Relaxed structures: amorphous Y76Ti24 oxide

A learned potential made each cell by melting and quenching, and DFT then relaxed it at 0 K.

A cell of the glass, with its volume free (O60Ti9Y28), relaxed in r2SCAN+rVV10:
97
Lattice="10.8078 0 0 0 10.8078 0 0 0 10.8078" pbc="T T T"
O 6.391 9.309 0.211
Ti 7.957 10.127 0.34
O 7.862 4.209 0.428
O 2.675 3.38 0.465
O 7.671 1.196 0.735
Ti 1.792 7.512 0.74
O 10.618 6.246 0.78
O 10.682 3.569 0.881
O 3.45 8.247 0.88
O 5.407 3.41 1.139
O 3.275 0.315 1.294
O 5.257 6.097 1.262
Y 1.493 1.635 1.4
Y 5.457 1.031 1.731
Ti 6.59 4.768 1.668
O 2.075 5.906 1.778
Y 8.917 2.743 1.882
O 1.07 8.711 1.935
O 7.864 6.479 1.963
Y 6.181 8.026 2.14
Y 9.807 7.957 2.092
O 8.217 9.528 2.18
Ti 0.371 5.01 2.281
Y 3.609 4.391 2.41
O 10.402 1.304 2.606
O 5.294 9.974 2.762
O 1.628 3.574 2.924
Y 3.092 9.496 2.942
O 7.435 3.81 3.023
O 4.337 2.328 3.298
O 9.883 4.118 3.357
O 10.638 6.427 3.397
O 7.047 1.04 3.585
Y 9.089 0.019 3.726
O 5.592 5.139 3.665
O 2.004 0.588 3.794
O 4.808 7.939 3.986
Y 8.38 5.638 4.195
Y 0.409 2.757 4.494
O 3.044 5.579 4.588
O 7.659 7.872 4.597
O 10.312 9.037 4.598
Ti 3.358 1.646 4.714
Ti 4.688 6.296 4.738
Y 6.404 2.868 4.773
Y 6.222 10.034 4.858
O 2.402 8.611 5.031
O 9.358 1.791 5.171
Y 1.044 6.783 5.249
O 4.246 0.227 5.278
O 8.295 10.189 5.724
O 0.743 4.546 5.75
Ti 8.975 8.301 5.846
Y 1.208 10.232 5.808
O 4.394 2.922 5.884
O 7.616 4.437 5.906
O 9.609 6.511 5.898
O 1.844 1.925 5.963
O 6.886 1.381 6.45
O 5.142 6.52 6.478
Ti 8.716 1.056 6.669
Y 2.762 4.207 6.939
Y 3.774 8.504 6.878
O 5.632 9.664 6.948
O 10.439 0.136 7.223
Y 9.829 4.58 7.233
O 2.351 6.536 7.22
O 0.501 8.369 7.204
Y 4.842 1.103 7.485
O 2.641 10.395 7.645
O 8.536 8.384 7.672
Y 6.353 5.031 7.753
O 9.346 2.341 7.901
Y 1.121 1.599 8.198
O 3.162 2.393 8.262
O 0.905 3.778 8.307
O 6.124 2.905 8.542
Ti 1.199 7.199 8.502
Y 6.627 8.933 8.706
O 8.29 4.658 8.761
O 4.321 4.899 8.768
O 10.551 6.166 8.828
Y 10.122 9.499 8.865
O 4.319 8.504 8.994
O 6.63 6.766 9.337
O 8.183 10.702 9.299
Y 7.897 2.504 9.53
O 4.84 0.74 9.747
Y 4.363 2.988 9.929
O 1.189 8.578 9.871
O 2.273 6.382 9.963
Y 3.097 10.156 10.039
Y 4.487 6.66 10.071
O 1.104 0.696 10.173
Y 1.118 4.584 10.25
Y 8.634 6.199 10.247
O 9.096 8.594 10.706

A cell of the glass, with its volume free (O63Ti9Y30), relaxed in r2SCAN+rVV10:
102
Lattice="11.1307 0 0 0 11.1307 0 0 0 11.1307" pbc="T T T"
O 7.569 10.95 0.37
Y 3.302 2.034 0.745
Y 10.842 3.384 0.72
O 6.591 8.091 0.669
O 9.202 1.867 0.859
O 3.811 6.14 0.857
Y 1.543 9.722 0.977
O 6.762 4.075 1.114
Ti 7.895 9.272 1.095
O 5.136 0.738 1.244
O 0.674 7.685 1.333
Ti 4.939 4.641 1.412
O 1.879 4.111 1.453
O 3.753 9.038 1.532
Y 7.748 5.948 1.685
Y 6.99 1.804 1.766
O 2.542 0.407 2
O 9.734 5.093 2.053
O 8.877 7.792 2.186
O 4.462 3.309 2.503
O 5.687 5.9 2.792
Y 3.684 7.278 2.778
O 0.091 2.865 2.938
O 7.609 9.931 2.901
O 0.151 10.373 2.913
Y 4.451 10.659 2.893
Y 10.804 7.264 3.214
Ti 1.641 4.195 3.26
Y 1.256 1.107 3.583
O 8.461 1.877 3.59
O 2.988 5.44 3.684
O 5.967 1.022 3.752
Y 9.372 10.942 3.833
Y 9.578 3.941 4.048
O 1.756 7.98 4.016
Y 7.598 8.064 4.12
O 5.141 8.425 4.137
O 0.403 5.295 4.163
O 2.279 2.921 4.456
O 7.099 3.767 4.543
Y 4.833 4.319 4.503
O 2.884 10.942 4.67
O 9.727 8.886 4.807
Ti 7.011 1.845 4.901
O 8.798 6.222 4.851
O 10.982 0.591 5.256
Y 0.912 9.625 5.309
Y 1.946 6.317 5.598
O 7.986 0.551 5.903
O 5.343 2.415 5.926
O 5.767 6.185 5.913
Ti 5.202 8.067 5.919
O 3.479 4.778 6.118
O 7.08 8.405 6.215
O 9.335 3.433 6.338
Y 7.596 4.954 6.383
O 5.082 9.979 6.415
Ti 3.578 11.003 6.367
O 0.62 7.853 6.516
Y 2.053 3.258 6.733
Y 9.617 7.638 6.744
O 3.624 7.537 6.758
Y 9.902 1.259 7.051
O 0.915 5.094 7.142
O 2.344 10.024 7.122
O 3.217 1.423 7.278
Y 7.047 10.311 7.49
Ti 4.948 2.453 7.717
O 6.17 3.94 7.933
Y 4.485 5.625 7.877
O 11.061 10.534 7.862
O 0.418 2.358 7.964
O 8.752 5.973 7.958
O 5.823 0.975 8.239
O 8.694 8.976 8.158
Y 10.41 4.373 8.31
Y 1.897 8.218 8.405
O 3.513 3.661 8.478
O 8.817 0.298 8.912
Y 1.587 0.792 9.188
O 10.973 8.053 9.205
O 3.03 6.546 9.3
O 5.935 9.253 9.292
Ti 10.17 9.825 9.29
Y 7.524 7.634 9.528
O 9.029 3.103 9.588
O 5.838 6.25 9.551
Y 6.997 4.263 9.991
O 3.537 0.847 10.092
O 2.656 9.201 10.162
Y 5.508 0.088 10.297
Ti 8.518 1.477 10.344
O 0.205 5.035 10.294
Y 2.468 4.741 10.396
O 6.803 2.037 10.513
O 0.163 10.665 10.52
O 1.373 2.403 10.712
Y 4.384 7.874 10.656
O 8.374 5.941 10.762
O 9.072 8.817 10.819
O 4.466 3.79 10.971
Y 10.423 6.919 11.013

A cell of the glass, with its volume free (O60Ti9Y28), relaxed in r2SCAN+rVV10:
97
Lattice="10.8776 0 0 0 10.8776 0 0 0 10.8776" pbc="T T T"
Y 6.744 6.73 0.015
Ti 8.858 1.377 0.243
O 4.713 7.485 0.192
Y 1.195 3.436 0.312
Ti 4.071 4.669 0.445
Y 2.605 7.356 0.544
O 5.953 4.672 0.684
Y 9.831 5.982 0.672
Y 5.353 0.334 0.875
Y 1.726 10.776 0.86
O 3.456 3.113 0.985
Y 8.641 9.173 1.462
O 1.114 1.788 1.729
O 0.599 4.983 1.732
O 3.423 5.731 1.771
O 8.72 1.811 1.98
O 1.937 8.865 1.95
O 10.541 10.131 2.068
O 3.586 0.288 2.204
O 5.809 1.96 2.289
O 7.282 7.489 2.342
O 10.123 7.556 2.347
O 6.769 10.142 2.3
Y 7.059 3.768 2.551
O 8.999 5.039 2.699
Y 3.721 2.441 3.194
Ti 0.411 8.699 3.181
Y 10.587 1.194 3.309
O 4.638 7.862 3.279
Ti 6.235 8.691 3.433
Ti 0.065 4.684 3.504
O 5.159 4.403 3.681
Y 3.259 9.514 3.764
Y 6.795 0.888 4.028
Y 3.655 6.011 3.966
O 1.991 4.518 4.109
O 1.099 10.369 4.145
Y 8.714 6.762 4.212
O 1.88 7.672 4.209
O 10.531 3.148 4.359
O 8.898 0.53 4.536
O 5.293 10.101 4.466
O 7.467 3.06 4.593
O 2.216 1.806 4.786
O 10.144 8.455 4.782
O 7.353 8.467 4.882
O 4.976 1.971 5.026
O 10.618 5.767 4.951
Ti 1.629 0.398 5.715
Y 5.793 3.917 5.764
Y 1.377 3.675 6.026
O 2.939 9.855 6
O 4.852 6.121 6.093
Y 0.765 7.433 6.107
Y 9.225 10 6.147
O 0.028 1.08 6.19
Y 8.826 2.27 6.176
O 7.94 6.099 6.245
Y 4.792 0.306 6.418
O 7.015 0.465 6.407
O 3.564 3.639 6.95
Y 6.538 7.66 6.853
O 0.423 9.378 7.249
O 10.39 3.472 7.294
O 1.767 5.707 7.299
O 2.55 1.05 7.424
O 7.38 3.567 7.5
O 8.179 8.956 7.839
Y 9.065 5.124 7.946
O 5.156 9.47 7.897
O 9.106 0.733 7.993
O 10.443 6.908 8.036
Y 3.889 5.817 8.068
Y 2.4 9.761 8.317
Ti 3.586 2.536 8.411
Y 0.201 1.478 8.503
O 5.125 1.519 8.49
Y 7.156 10.84 8.63
O 5.79 6.964 8.833
O 2.966 7.733 8.884
Ti 0.989 6.145 9.081
Y 10.021 8.887 9.217
O 2.056 2.533 9.406
O 4.533 4.05 9.355
Y 6.613 3.487 9.537
Ti 4.86 8.712 9.642
O 0.837 10.502 9.696
O 10.819 4.891 9.768
O 8.091 5.104 9.998
O 2.541 5.394 10.185
O 10.173 2.334 10.367
O 0.586 7.427 10.41
O 6.287 9.568 10.395
O 3.595 9.994 10.365
O 7.114 1.588 10.465
O 8.972 10.506 10.602
O 8.718 7.739 10.723

A cell of the glass, with its volume free (O60Ti9Y28), relaxed in r2SCAN+rVV10:
97
Lattice="11.0609 0 0 0 11.0609 0 0 0 11.0609" pbc="T T T"
O 5.29 5.027 0.034
O 1.663 3.839 0.195
Y 0.18 0.025 0.438
O 5.099 1.371 0.352
Y 1.804 8.209 0.747
O 7.624 3.346 0.847
Y 5.437 8.735 0.834
O 10.674 9.043 1.101
Y 7.418 1.216 1.198
O 1.645 0.98 1.774
O 8.539 6.767 1.768
O 3.396 9.487 1.777
O 3.605 2.986 1.941
Y 9.189 4.423 1.927
O 6.082 10.573 1.896
O 2.234 6.486 2.024
Y 3.833 0.632 2.107
Y 1.31 3.081 2.29
O 10.203 2.501 2.362
Y 4.092 5.2 2.376
O 5.115 7.228 2.433
O 8.595 10.814 2.811
Y 9.646 8.88 3.065
O 10.857 5.401 3.197
O 7.139 1.684 3.383
Y 6.991 6.571 3.443
O 5.773 4.779 3.507
Ti 1.419 6.412 3.644
O 0.563 8.04 3.563
O 2.317 4.541 3.73
Y 4.089 8.861 3.749
Ti 6.779 10.876 3.676
O 6.709 8.853 3.816
O 4.938 0.061 4.047
O 8.428 4.735 4.12
Y 9.622 1.345 4.177
O 8.978 7.341 4.618
O 2.615 10.287 4.628
O 2.82 7.377 4.738
Y 6.628 3.324 4.768
Ti 9.836 5.78 4.811
O 10.37 10.286 4.89
O 10.976 2.906 5.21
Y 1.172 9.023 5.512
O 0.635 5.971 5.584
O 6.174 6.903 5.587
O 7.375 10.587 5.568
Y 1.753 3.963 5.71
Ti 6.614 8.761 5.684
O 8.281 2.194 5.786
O 5.289 2.075 6.002
Y 3.888 0.272 6.067
O 4.893 9.125 6.151
O 3.596 4.962 6.334
O 2.634 2.15 6.74
O 9.429 5.459 6.686
Y 3.907 7.016 6.662
Y 9.366 10.066 6.862
Y 9.709 3.235 6.989
O 7.708 8.455 7.185
O 10.758 8.482 7.233
O 6.635 4.127 7.27
O 10.266 1.108 7.433
Y 6.908 1.544 7.428
Y 7.418 6.168 7.351
O 1.889 10.3 7.417
Y 4.393 3.44 7.528
O 2.095 7.657 7.739
Y 0.22 6.405 7.818
O 5.244 0.126 7.969
Y 1.304 1.146 8.181
O 0.479 4.116 8.279
O 5.42 7.021 8.468
O 7.958 10.927 8.512
Ti 1.032 9.097 8.768
Y 6.341 9.264 8.788
O 8.539 2.529 8.853
O 10.628 10.392 9.138
O 5.643 2.475 9.218
O 3.509 4.818 9.17
Ti 9.373 0.846 9.27
O 8.157 5.991 9.391
O 3.073 1.549 9.537
Ti 4.675 0.699 9.692
O 0.273 7.545 9.776
Ti 4.488 6.16 9.861
O 0.058 1.886 10.004
Y 7.289 4.043 9.952
Ti 0.269 3.726 10.124
O 4.853 10.026 10.22
O 1.739 9.859 10.284
O 7.252 8.545 10.597
O 3.702 7.408 10.827
Y 9.128 7.428 10.832
Y 3.844 3.232 10.857
O 10.052 4.679 10.919
O 9.077 0.553 11.031

A cell of the glass, with its volume free (O60Ti9Y28), relaxed in r2SCAN+rVV10:
97
Lattice="10.7239 0 0 0 10.7239 0 0 0 10.7239" pbc="T T T"
O 1.638 7.448 0.076
O 3.125 4.368 0.299
O 3.841 0.552 0.447
O 1.419 2.168 0.495
Ti 7.73 6.543 0.565
O 7.973 4.777 0.842
O 6.902 8.755 0.9
Y 6.007 0.536 1.032
Ti 5.241 7.882 1.037
O 9.175 9.681 1.024
Y 10.401 0.809 1.085
O 0.461 4.796 1.239
O 1.413 9.973 1.304
O 8.387 1.807 1.356
Y 0.03 8.176 1.363
Y 5.846 4.266 1.532
O 3.631 6.997 1.612
O 8.817 7.1 2.029
O 6.22 6.596 2.055
O 4.476 9.362 2.254
Y 2.456 5.027 2.439
Y 2.786 0.754 2.507
O 5.717 2.256 2.565
Ti 8.05 8.971 2.62
Y 9.449 4.96 2.713
O 1.36 7.244 3.041
Ti 3.009 8.315 2.987
O 7.008 10.488 2.981
O 0.588 1.018 3.21
O 2.658 2.865 3.162
O 4.51 4.862 3.306
O 9.8 9.29 3.283
Y 7.802 1.873 3.438
O 7.334 4.449 3.625
O 2.119 9.704 3.849
O 9.534 3.161 4.022
O 0.856 4.911 3.952
O 7.273 8.192 4.178
Y 6.004 6.178 4.313
O 4.052 7.724 4.327
Ti 0.234 10.271 4.343
Y 4.622 2.978 4.431
O 4.143 0.765 4.529
Y 0.896 2.779 4.592
O 9.507 6.202 4.69
Ti 0.534 6.688 4.71
Y 5.434 9.679 4.651
O 9.153 0.484 4.86
O 0.292 8.586 5.379
O 6.919 2.006 5.5
Y 8.405 4.141 5.653
O 0.843 0.636 5.947
O 2.823 2.989 5.937
O 1.809 6.329 5.962
O 5.836 4.398 6.102
O 5.748 7.351 6.273
Y 8.261 8.046 6.333
Ti 8.188 0.608 6.353
O 6.781 10.132 6.37
Y 3.553 7.506 6.54
Y 3.083 0.845 6.581
O 4.052 9.605 6.69
O 10.566 3.853 6.814
O 8.094 5.948 6.852
Y 2.059 4.556 7.243
Y 0.572 9.484 7.34
O 9.197 10.061 7.374
O 8.438 2.045 7.549
Y 6.201 2.785 7.486
O 10.205 7.365 7.698
O 3.923 5.751 7.992
Y 6.211 6.094 8.047
O 4.613 1.423 8.079
Y 0.064 1.882 8.184
O 2.143 8.031 8.293
Y 5.612 9.79 8.336
O 1.836 0.272 8.446
O 7.172 8.235 8.409
Y 9.454 5.247 8.471
O 7.396 4.24 8.674
O 1.912 3.042 8.788
O 1.058 5.483 9.167
Ti 0.636 7.343 9.152
O 0.137 9.099 9.645
Y 8.625 9.52 9.626
O 6.888 0.284 9.689
O 9.682 0.872 9.746
O 10.075 3.482 9.723
Y 3.638 2.317 9.98
Y 8.046 2.459 10.035
Y 3.375 6.339 10.039
O 9.169 6.898 10.146
O 4.431 8.541 10.051
Y 2.429 9.678 10.156
O 5.842 6.322 10.404
Ti 1.017 3.829 10.525
O 5.775 2.72 10.568

A cell of the glass, with its volume free (O63Ti9Y30), relaxed in r2SCAN+rVV10:
102
Lattice="11.1927 0 0 0 11.1927 0 0 0 11.1927" pbc="T T T"
Y 1.721 9.632 0.046
O 1.755 0.711 0.517
Y 1.463 5.745 0.566
Y 8.368 2.135 0.694
O 1.133 3.536 0.699
Y 5.191 4.321 0.73
O 4.067 10.094 0.742
Ti 4.176 8.346 0.954
O 6.405 0.939 1.288
O 10.631 1.631 1.426
Ti 8.622 5.777 1.397
O 11.121 9.898 1.446
O 6.734 5.754 1.511
O 2.367 7.928 1.478
O 3.986 2.344 1.558
O 8.18 10.005 1.567
O 10.722 5.659 1.743
O 3.325 5.244 1.767
O 8.8 3.971 2.057
Y 11.047 3.516 2.512
Y 1.027 0.363 2.569
Ti 5.197 1.706 2.684
O 6.209 3.268 2.706
O 8.661 7.141 2.686
O 4.764 8.088 2.697
Ti 7.404 11.142 2.759
O 8.366 1.498 2.992
Y 9.77 9.181 3.076
Y 2.597 6.937 3.398
O 5.652 11.141 3.396
Y 6.361 6.646 3.491
O 1.411 2.295 3.68
Ti 7.861 3.392 3.697
O 0.553 7.894 3.694
Y 3.115 3.881 3.76
O 1.151 5.076 3.942
Y 10.365 6.295 3.986
O 2.588 10.686 3.959
O 10.922 10.732 4.21
O 4.399 5.648 4.346
O 8.176 10.391 4.26
O 4.39 2.096 4.432
O 9.819 3.282 4.463
O 7.629 5.04 4.485
Y 4.514 9.625 4.459
Y 9.528 0.963 5.129
O 9.41 8.136 5.146
O 5.99 8.008 5.212
O 7.471 2.468 5.3
O 3.085 8.011 5.282
Y 1.144 9.308 5.307
Y 2.49 1.241 5.456
Y 0.245 3.689 5.931
O 2.412 3.626 6.069
O 10.047 5.614 6.082
Y 7.527 9.452 6.168
O 5.558 10.72 6.237
O 0.365 1.478 6.341
Y 4.511 6.614 6.298
Y 5.668 1.829 6.489
Y 8.134 4.251 6.585
O 2.358 10.502 6.701
O 8.744 0.045 6.926
Ti 9.782 7.324 6.86
O 0.264 8.2 6.942
O 5.286 4.128 7.31
O 3.658 1.532 7.421
O 8.038 7.742 7.394
O 9.872 3.352 7.592
Y 4.219 10.287 7.986
O 7.125 2.471 8.099
O 3.228 6.135 8.104
O 5.075 8.088 8.098
Y 1.257 0.539 8.246
Y 3.202 3.709 8.174
Y 9.056 1.405 8.635
O 7.722 5.038 8.556
O 10.121 6.718 8.562
Y 1.079 7.292 8.754
Ti 6.309 3.831 9.104
Y 9.976 4.75 9.429
Ti 4.339 7.021 9.396
O 5.306 0.14 9.503
O 1.815 2.279 9.493
Y 7.449 7.128 9.462
O 2.655 10.631 9.482
O 10.884 0.421 9.687
O 0.933 5.324 9.72
O 4.543 3.226 9.932
O 5.459 5.648 9.875
O 8.019 9.056 10.034
O 0.226 8.71 10.082
O 2.894 7.634 10.338
O 8.251 0.511 10.444
O 9.978 2.801 10.396
Y 3.683 1.21 10.62
O 7.016 3.502 10.787
O 5.488 8.065 10.842
Y 9.76 10.009 10.823
O 8.848 6.103 10.874
Y 6.506 10.331 10.932
Ti 0.497 2.053 11.001
